Relaxed structures: Zn0.375Cd0.625Se/Zn0.3125Cd0.6875S0.75Te0.25 on InP(001)

Each layer is strained to the substrate's lattice, and an alloy is one quasirandom cell.

Bulk Zn0.3125Cd0.6875S0.75Te0.25, strained in its (001) plane (11 Cd, 12 S, 4 Te and 5 Zn atoms), relaxed in r2SCAN+rVV10:
32
Lattice="8.3226 0 0 0 8.3226 0 0 0 11.705" pbc="T T T"
Cd 0.183 4.173 0.704
Cd 3.969 4.155 0.655
Zn 0.048 0.029 0.895
Cd 4.134 0.026 0.921
S 6.372 0.165 2.168
Te 6.219 4.064 2.228
S 1.971 0.021 2.295
S 2.102 4.14 2.382
Zn 2.155 6.274 3.502
Zn 2.056 2.044 3.605
Cd 6.142 6.442 3.606
Zn 6.285 1.931 3.699
S 4.15 1.955 4.81
S 0.025 2.079 4.943
S 4.004 6.341 4.928
Te 0.11 6.206 5.101
Cd 4.153 4.119 6.166
Zn 0.02 3.933 6.353
Cd 4.133 0.032 6.514
Cd 8.314 0.173 6.665
S 2.108 0.017 8.028
S 6.191 0.024 8.047
Te 2.035 4.109 7.986
Te 6.301 4.128 7.962
Cd 2.038 6.384 9.609
Cd 2.065 1.909 9.658
Cd 6.274 1.954 9.706
Cd 6.287 6.368 9.657
S 4.137 2.004 11.059
S 4.135 6.325 11.058
S 0.045 1.91 11.178
S 0.031 6.439 11.191

A superlattice of the two layers (30 Cd, 18 S, 24 Se, 6 Te and 18 Zn atoms), relaxed in r2SCAN:
96
Lattice="8.3226 0 0 0 8.3226 0 0 0 35.5921" pbc="T T T"
Cd 4.118 4.049 0.571
Cd 4.081 0.053 0.708
Zn 0.031 0.229 0.795
Cd 8.318 3.891 0.798
Se 6.31 0.167 2.172
Se 1.967 0.176 2.282
Se 2.125 3.998 2.339
Se 6.158 4.018 2.288
Cd 6.276 6.288 3.642
Cd 2.023 6.262 3.682
Zn 2.058 2.064 3.832
Zn 6.227 2.053 3.76
Se 4.16 1.973 5.128
Se 8.288 2.088 5.189
Se 4.16 6.359 5.213
Se 8.298 6.239 5.331
Zn 4.152 0.024 6.619
Zn 8.304 0.032 6.607
Cd 4.15 4.146 6.645
Zn 8.299 4.133 6.62
Se 2.064 0.016 7.96
Se 6.233 0.015 7.966
Se 1.939 4.17 8.093
Se 6.354 4.172 8.097
Cd 2.029 2.046 9.647
Cd 6.281 2.049 9.638
Cd 2.03 6.302 9.661
Cd 6.283 6.3 9.657
Se 4.162 2.115 11.183
Se 4.162 6.227 11.23
Se 8.31 1.976 11.313
Se 8.313 6.375 11.36
Cd 4.206 0.033 12.785
Zn 8.298 0.039 12.81
Cd 0.001 4.154 12.803
Cd 4.179 4.143 12.869
Se 1.983 0.103 14.217
Se 6.362 0.1 14.323
Se 2.063 4.088 14.444
Se 6.281 4.087 14.478
Zn 2.041 2.004 15.751
Zn 6.331 2.049 15.849
Cd 2.04 6.348 15.824
Cd 6.309 6.302 15.925
Se 4.142 1.998 17.048
Se 0.074 1.95 17.258
Se 4.135 6.316 17.402
Se 0.057 6.408 17.553
Cd 3.962 4.038 18.692
Cd 0.205 4.096 18.809
Cd 4.148 0.144 18.936
Zn 0.072 0.107 18.96
S 6.381 0.222 20.221
Te 6.207 4.032 20.296
S 1.999 0.076 20.357
S 2.133 4.118 20.474
Zn 2.17 6.287 21.561
Cd 6.145 6.454 21.612
Zn 2.068 2.053 21.718
Zn 6.29 1.941 21.818
S 4.159 1.96 22.936
S 4.025 6.36 22.99
S 0.032 2.078 23.058
Te 0.107 6.214 23.147
Cd 4.162 4.149 24.259
Zn 0.023 3.955 24.443
Cd 4.139 0.024 24.628
Cd 8.319 0.152 24.769
Te 2.039 4.111 26.083
Te 6.309 4.129 26.065
S 2.11 0.011 26.152
S 6.198 0.019 26.168
Cd 2.045 6.369 27.731
Cd 2.071 1.918 27.777
Cd 6.279 1.96 27.826
Cd 6.29 6.356 27.776
S 4.142 2.012 29.199
S 4.142 6.29 29.188
S 0.049 1.9 29.317
S 0.034 6.427 29.317
Cd 3.989 4.147 30.55
Cd 0.177 4.169 30.548
Zn 0.043 0.011 30.743
Cd 4.136 0.003 30.735
S 6.356 0.103 32.022
Te 6.246 4.05 32.125
S 1.986 8.3 32.134
S 2.084 4.131 32.25
Zn 2.053 2.006 33.434
Zn 2.14 6.249 33.4
Zn 6.284 1.877 33.542
Cd 6.135 6.414 33.539
S 4.136 1.987 34.641
S 0.028 1.923 34.775
S 3.983 6.262 34.861
Te 0.117 6.319 35.049
